Relaxed structures from a DFT study of SiCl4 adsorbed on fluorinated rutile SnO2(110), with 4.7 terminal F and 4.7 bridging F per nm²

They can include metastable forms and reference structures, such as a clean host or a free molecule. Learned potentials proposed many of the starting structures, and made any amorphous part.

A slab (Cl4F24O84SiSn48), relaxed in r2SCAN+rVV10 with the first 78 atoms held:
161
Lattice="11.7086 0 0 4.0184 10.9974 0 0 0 35" pbc="T T F"
F 2.622 1.834 5.001
F 5.241 3.667 5.001
F 7.865 5.499 5.001
F 10.487 7.33 5.001
F 13.108 9.16 5.001
F 4.019 10.996 5
F 7.162 0.92 5.77
F 9.783 2.751 5.77
F 12.404 4.586 5.769
F 3.317 6.419 5.77
F 5.939 8.251 5.77
F 8.559 10.085 5.769
Sn 11.705 0.003 6.897
Sn 2.618 1.837 6.897
Sn 5.239 3.67 6.898
Sn 7.86 5.502 6.898
Sn 10.481 7.336 6.897
Sn 13.102 9.168 6.897
O 9.626 0.186 7.003
O 4.697 1.655 7.011
O 12.247 2.019 7.004
O 7.318 3.487 7.01
O 3.159 3.853 7.006
O 9.939 5.321 7.011
O 5.781 5.686 7.006
O 12.559 7.154 7.012
O 8.402 7.519 7.005
O 3.473 8.987 7.01
O 11.023 9.352 7.005
O 6.094 10.82 7.011
Sn 5.851 0.004 7.1
Sn 8.472 1.837 7.101
Sn 11.093 3.67 7.098
Sn 13.714 5.503 7.1
Sn 4.627 7.336 7.1
Sn 7.248 9.169 7.099
O 7.161 0.921 8.353
O 9.782 2.755 8.352
O 12.402 4.587 8.352
O 3.316 6.42 8.352
O 5.937 8.254 8.352
O 8.558 10.087 8.352
O 11.704 0.006 8.982
O 2.617 1.838 8.983
O 5.239 3.671 8.984
O 7.86 5.503 8.984
O 10.481 7.336 8.983
O 13.102 9.17 8.983
Sn 1.308 0.92 10.277
Sn 3.929 2.753 10.277
Sn 6.55 4.586 10.278
Sn 9.171 6.419 10.278
Sn 11.792 8.252 10.277
Sn 14.413 10.085 10.277
O 9.217 0.771 10.363
Sn 7.162 0.921 10.416
O 5.106 1.071 10.364
O 11.839 2.604 10.364
Sn 9.783 2.753 10.415
O 7.727 2.903 10.363
O 2.751 4.437 10.364
Sn 12.404 4.586 10.414
O 10.348 4.736 10.364
O 5.373 6.27 10.362
Sn 3.317 6.42 10.415
O 12.969 6.569 10.362
O 7.994 8.103 10.363
Sn 5.938 8.252 10.415
O 3.882 8.402 10.363
O 10.614 9.936 10.362
Sn 8.559 10.085 10.415
O 6.503 10.235 10.362
O 11.706 0.004 11.594
O 2.618 1.837 11.595
O 5.239 3.671 11.595
O 7.86 5.504 11.595
O 10.482 7.336 11.595
O 13.102 9.169 11.594
O 7.161 0.922 12.454
O 9.782 2.755 12.454
O 12.404 4.587 12.453
O 3.317 6.42 12.453
O 5.939 8.253 12.453
O 8.558 10.086 12.454
Sn 11.704 0.004 13.633
Sn 2.618 1.837 13.631
Sn 5.239 3.67 13.632
Sn 7.861 5.504 13.632
Sn 10.483 7.337 13.634
Sn 13.103 9.169 13.636
O 9.649 0.154 13.683
O 4.674 1.688 13.685
O 12.27 1.986 13.685
O 7.295 3.521 13.685
O 3.183 3.82 13.684
O 9.917 5.355 13.686
O 5.805 5.653 13.684
O 12.538 7.187 13.686
O 8.427 7.486 13.685
O 3.45 9.019 13.685
O 11.047 9.319 13.684
O 6.07 10.852 13.686
Sn 5.851 0.005 13.771
Sn 8.472 1.837 13.771
Sn 11.094 3.67 13.771
Sn 13.714 5.503 13.77
Sn 4.628 7.336 13.771
Sn 7.249 9.169 13.772
O 7.165 0.916 15.066
O 9.786 2.749 15.065
O 12.403 4.589 15.065
O 3.315 6.422 15.063
O 5.936 8.255 15.065
O 8.563 10.081 15.065
O 11.699 0.004 15.698
O 2.616 1.836 15.692
O 5.239 3.67 15.693
O 7.862 5.505 15.692
O 10.485 7.342 15.698
O 13.101 9.173 15.703
Sn 1.308 0.92 16.944
Sn 3.928 2.753 16.944
Sn 6.551 4.587 16.944
Sn 9.172 6.419 16.943
O 5.078 1.101 17.028
O 11.861 2.571 17.045
O 7.708 2.94 17.027
O 2.772 4.4 17.027
O 10.328 4.769 17.035
O 5.401 6.239 17.028
O 8.018 8.071 17.044
Sn 11.792 8.253 16.96
Sn 14.414 10.086 16.96
O 6.48 10.266 17.037
O 9.237 0.739 17.064
Sn 3.32 6.415 17.146
O 12.951 6.603 17.055
O 3.857 8.431 17.055
O 10.639 9.906 17.063
Sn 7.158 0.926 17.151
Sn 9.783 2.756 17.15
Sn 12.405 4.586 17.152
Sn 5.938 8.252 17.152
Sn 8.558 10.086 17.151
F 0.01 0.005 18.278
F 2.619 1.837 18.275
F 5.24 3.67 18.272
F 7.862 5.502 18.274
F 10.478 7.323 18.277
F 13.111 9.16 18.283
F 7.105 1.001 19.046
F 9.78 2.786 19.049
F 12.409 4.585 19.05
F 3.37 6.342 19.041
F 8.536 10.094 19.05
F 5.938 8.246 19.05
Cl 9.683 0.226 20.849
Cl 11.022 9.283 20.82
Cl 14.006 7.981 21.358
Si 12.834 9.591 21.679
Cl 12.582 9.899 23.658

A slab (Cl4F24O84SiSn48), relaxed in r2SCAN+rVV10 with the first 78 atoms held:
161
Lattice="11.7086 0 0 4.0184 10.9974 0 0 0 35" pbc="T T F"
F 2.622 1.834 5.001
F 5.241 3.667 5.001
F 7.865 5.499 5.001
F 10.487 7.33 5.001
F 13.108 9.16 5.001
F 4.019 10.996 5
F 7.162 0.92 5.77
F 9.783 2.751 5.77
F 12.404 4.586 5.769
F 3.317 6.419 5.77
F 5.939 8.251 5.77
F 8.559 10.085 5.769
Sn 11.705 0.003 6.897
Sn 2.618 1.837 6.897
Sn 5.239 3.67 6.898
Sn 7.86 5.502 6.898
Sn 10.481 7.336 6.897
Sn 13.102 9.168 6.897
O 9.626 0.186 7.003
O 4.697 1.655 7.011
O 12.247 2.019 7.004
O 7.318 3.487 7.01
O 3.159 3.853 7.006
O 9.939 5.321 7.011
O 5.781 5.686 7.006
O 12.559 7.154 7.012
O 8.402 7.519 7.005
O 3.473 8.987 7.01
O 11.023 9.352 7.005
O 6.094 10.82 7.011
Sn 5.851 0.004 7.1
Sn 8.472 1.837 7.101
Sn 11.093 3.67 7.098
Sn 13.714 5.503 7.1
Sn 4.627 7.336 7.1
Sn 7.248 9.169 7.099
O 7.161 0.921 8.353
O 9.782 2.755 8.352
O 12.402 4.587 8.352
O 3.316 6.42 8.352
O 5.937 8.254 8.352
O 8.558 10.087 8.352
O 11.704 0.006 8.982
O 2.617 1.838 8.983
O 5.239 3.671 8.984
O 7.86 5.503 8.984
O 10.481 7.336 8.983
O 13.102 9.17 8.983
Sn 1.308 0.92 10.277
Sn 3.929 2.753 10.277
Sn 6.55 4.586 10.278
Sn 9.171 6.419 10.278
Sn 11.792 8.252 10.277
Sn 14.413 10.085 10.277
O 9.217 0.771 10.363
Sn 7.162 0.921 10.416
O 5.106 1.071 10.364
O 11.839 2.604 10.364
Sn 9.783 2.753 10.415
O 7.727 2.903 10.363
O 2.751 4.437 10.364
Sn 12.404 4.586 10.414
O 10.348 4.736 10.364
O 5.373 6.27 10.362
Sn 3.317 6.42 10.415
O 12.969 6.569 10.362
O 7.994 8.103 10.363
Sn 5.938 8.252 10.415
O 3.882 8.402 10.363
O 10.614 9.936 10.362
Sn 8.559 10.085 10.415
O 6.503 10.235 10.362
O 11.706 0.004 11.594
O 2.618 1.837 11.595
O 5.239 3.671 11.595
O 7.86 5.504 11.595
O 10.482 7.336 11.595
O 13.102 9.169 11.594
O 7.161 0.922 12.454
O 9.782 2.754 12.453
O 12.404 4.586 12.452
O 3.317 6.42 12.453
O 5.938 8.253 12.453
O 8.557 10.086 12.453
Sn 11.704 0.004 13.633
Sn 2.617 1.838 13.631
Sn 5.239 3.671 13.632
Sn 7.861 5.504 13.632
Sn 10.482 7.337 13.634
Sn 13.102 9.169 13.635
O 9.648 0.154 13.685
O 4.673 1.688 13.684
O 12.27 1.987 13.685
O 7.295 3.522 13.684
O 3.183 3.82 13.684
O 9.917 5.355 13.684
O 5.804 5.654 13.685
O 12.537 7.187 13.684
O 8.426 7.487 13.685
O 3.449 9.02 13.683
O 11.046 9.319 13.684
O 6.07 10.853 13.685
Sn 5.85 0.005 13.769
Sn 8.472 1.839 13.771
Sn 11.093 3.671 13.77
Sn 13.714 5.504 13.768
Sn 4.627 7.337 13.771
Sn 7.248 9.17 13.771
O 7.162 0.918 15.063
O 9.784 2.754 15.064
O 12.401 4.592 15.063
O 3.312 6.424 15.063
O 5.935 8.256 15.065
O 8.561 10.083 15.065
O 11.7 0 15.696
O 2.617 1.837 15.692
O 5.239 3.671 15.692
O 7.864 5.507 15.693
O 10.484 7.338 15.698
O 13.1 9.166 15.701
Sn 1.306 0.921 16.943
Sn 3.928 2.754 16.944
Sn 6.551 4.589 16.943
Sn 9.171 6.421 16.949
O 9.236 0.738 17.05
O 5.079 1.104 17.029
O 11.859 2.569 17.03
O 7.708 2.942 17.024
O 2.773 4.403 17.027
O 10.328 4.771 17.048
O 5.401 6.241 17.024
O 8.018 8.074 17.046
Sn 11.789 8.251 16.959
Sn 14.411 10.085 16.956
O 6.478 10.268 17.037
Sn 7.158 0.927 17.146
Sn 12.405 4.583 17.147
Sn 3.32 6.416 17.147
O 12.948 6.599 17.064
O 3.855 8.433 17.052
O 10.636 9.908 17.06
Sn 9.782 2.754 17.151
Sn 5.937 8.254 17.152
Sn 8.556 10.088 17.15
F 11.709 0.009 18.278
F 2.616 1.839 18.273
F 5.239 3.672 18.271
F 7.859 5.504 18.276
F 10.472 7.335 18.282
F 13.094 9.168 18.278
F 7.133 1.01 19.04
F 9.785 2.755 19.049
F 12.428 4.531 19.046
F 3.389 6.365 19.042
F 5.939 8.255 19.05
F 8.534 10.117 19.049
Cl 12.704 6.907 20.916
Cl 10.954 9.669 21
Cl 14.263 9.821 21.122
Si 12.621 8.768 21.695
Cl 12.581 8.676 23.712

A slab (Cl4F24O84SiSn48), relaxed in r2SCAN+rVV10 with the first 78 atoms held:
161
Lattice="11.7086 0 0 4.0184 10.9974 0 0 0 35" pbc="T T F"
F 2.622 1.834 5.001
F 5.241 3.667 5.001
F 7.865 5.499 5.001
F 10.487 7.33 5.001
F 13.108 9.16 5.001
F 4.019 10.996 5
F 7.162 0.92 5.77
F 9.783 2.751 5.77
F 12.404 4.586 5.769
F 3.317 6.419 5.77
F 5.939 8.251 5.77
F 8.559 10.085 5.769
Sn 11.705 0.003 6.897
Sn 2.618 1.837 6.897
Sn 5.239 3.67 6.898
Sn 7.86 5.502 6.898
Sn 10.481 7.336 6.897
Sn 13.102 9.168 6.897
O 9.626 0.186 7.003
O 4.697 1.655 7.011
O 12.247 2.019 7.004
O 7.318 3.487 7.01
O 3.159 3.853 7.006
O 9.939 5.321 7.011
O 5.781 5.686 7.006
O 12.559 7.154 7.012
O 8.402 7.519 7.005
O 3.473 8.987 7.01
O 11.023 9.352 7.005
O 6.094 10.82 7.011
Sn 5.851 0.004 7.1
Sn 8.472 1.837 7.101
Sn 11.093 3.67 7.098
Sn 13.714 5.503 7.1
Sn 4.627 7.336 7.1
Sn 7.248 9.169 7.099
O 7.161 0.921 8.353
O 9.782 2.755 8.352
O 12.402 4.587 8.352
O 3.316 6.42 8.352
O 5.937 8.254 8.352
O 8.558 10.087 8.352
O 11.704 0.006 8.982
O 2.617 1.838 8.983
O 5.239 3.671 8.984
O 7.86 5.503 8.984
O 10.481 7.336 8.983
O 13.102 9.17 8.983
Sn 1.308 0.92 10.277
Sn 3.929 2.753 10.277
Sn 6.55 4.586 10.278
Sn 9.171 6.419 10.278
Sn 11.792 8.252 10.277
Sn 14.413 10.085 10.277
O 9.217 0.771 10.363
Sn 7.162 0.921 10.416
O 5.106 1.071 10.364
O 11.839 2.604 10.364
Sn 9.783 2.753 10.415
O 7.727 2.903 10.363
O 2.751 4.437 10.364
Sn 12.404 4.586 10.414
O 10.348 4.736 10.364
O 5.373 6.27 10.362
Sn 3.317 6.42 10.415
O 12.969 6.569 10.362
O 7.994 8.103 10.363
Sn 5.938 8.252 10.415
O 3.882 8.402 10.363
O 10.614 9.936 10.362
Sn 8.559 10.085 10.415
O 6.503 10.235 10.362
O 11.706 0.004 11.594
O 2.618 1.837 11.595
O 5.239 3.671 11.595
O 7.86 5.504 11.595
O 10.482 7.336 11.595
O 13.102 9.169 11.594
O 7.163 0.92 12.459
O 9.78 2.749 12.455
O 12.406 4.584 12.451
O 3.318 6.417 12.453
O 5.939 8.25 12.452
O 8.563 10.087 12.455
Sn 11.706 0.004 13.629
Sn 2.619 1.836 13.631
Sn 5.24 3.669 13.632
Sn 7.862 5.501 13.63
Sn 10.483 7.336 13.633
Sn 13.102 9.167 13.633
O 9.65 0.152 13.692
O 4.675 1.688 13.685
O 12.272 1.986 13.686
O 7.295 3.52 13.684
O 3.184 3.819 13.687
O 9.917 5.354 13.681
O 5.805 5.652 13.686
O 12.538 7.184 13.677
O 8.426 7.484 13.689
O 3.45 9.019 13.681
O 11.047 9.318 13.687
O 6.072 10.851 13.679
Sn 5.856 0.006 13.783
Sn 8.469 1.834 13.784
Sn 11.094 3.67 13.766
Sn 13.714 5.502 13.769
Sn 4.628 7.336 13.768
Sn 7.249 9.169 13.767
O 7.16 0.922 15.089
O 9.783 2.762 15.062
O 12.402 4.59 15.064
O 3.315 6.422 15.062
O 5.933 8.257 15.063
O 8.554 10.086 15.063
O 2.623 1.83 15.692
O 5.242 3.667 15.694
O 7.864 5.495 15.691
O 10.491 7.33 15.695
O 13.106 9.154 15.695
O 4.025 10.994 15.69
Sn 1.31 0.92 16.945
Sn 3.931 2.75 16.942
Sn 6.552 4.584 16.944
Sn 9.171 6.418 16.939
Sn 14.417 10.085 16.935
O 9.251 0.745 17.02
O 5.081 1.097 17.045
O 11.867 2.569 17.028
O 7.709 2.937 17.045
O 2.777 4.4 17.027
O 10.332 4.771 17.047
O 5.399 6.235 17.033
O 8.011 8.065 17.027
Sn 11.794 8.245 16.961
O 10.633 9.894 17.031
O 6.478 10.264 17.044
Sn 9.789 2.756 17.142
Sn 3.321 6.412 17.144
O 12.953 6.599 17.057
Sn 5.937 8.25 17.148
O 3.856 8.428 17.057
Sn 8.557 10.078 17.143
Sn 7.167 0.914 17.201
Sn 12.408 4.583 17.151
F 11.707 0.007 18.272
F 2.619 1.838 18.276
F 5.239 3.669 18.275
F 7.86 5.504 18.274
F 10.456 7.339 18.272
F 13.089 9.219 18.258
F 9.818 2.762 19.041
F 12.436 4.545 19.05
F 3.357 6.351 19.046
F 5.94 8.24 19.048
F 8.536 10.057 19.043
Cl 7.183 0.892 19.513
F 12.54 7.363 20.037
Cl 14.867 8.937 20.899
Si 13.368 7.661 21.351
Cl 2.355 5.934 22.095
Cl 12.094 8.539 22.644
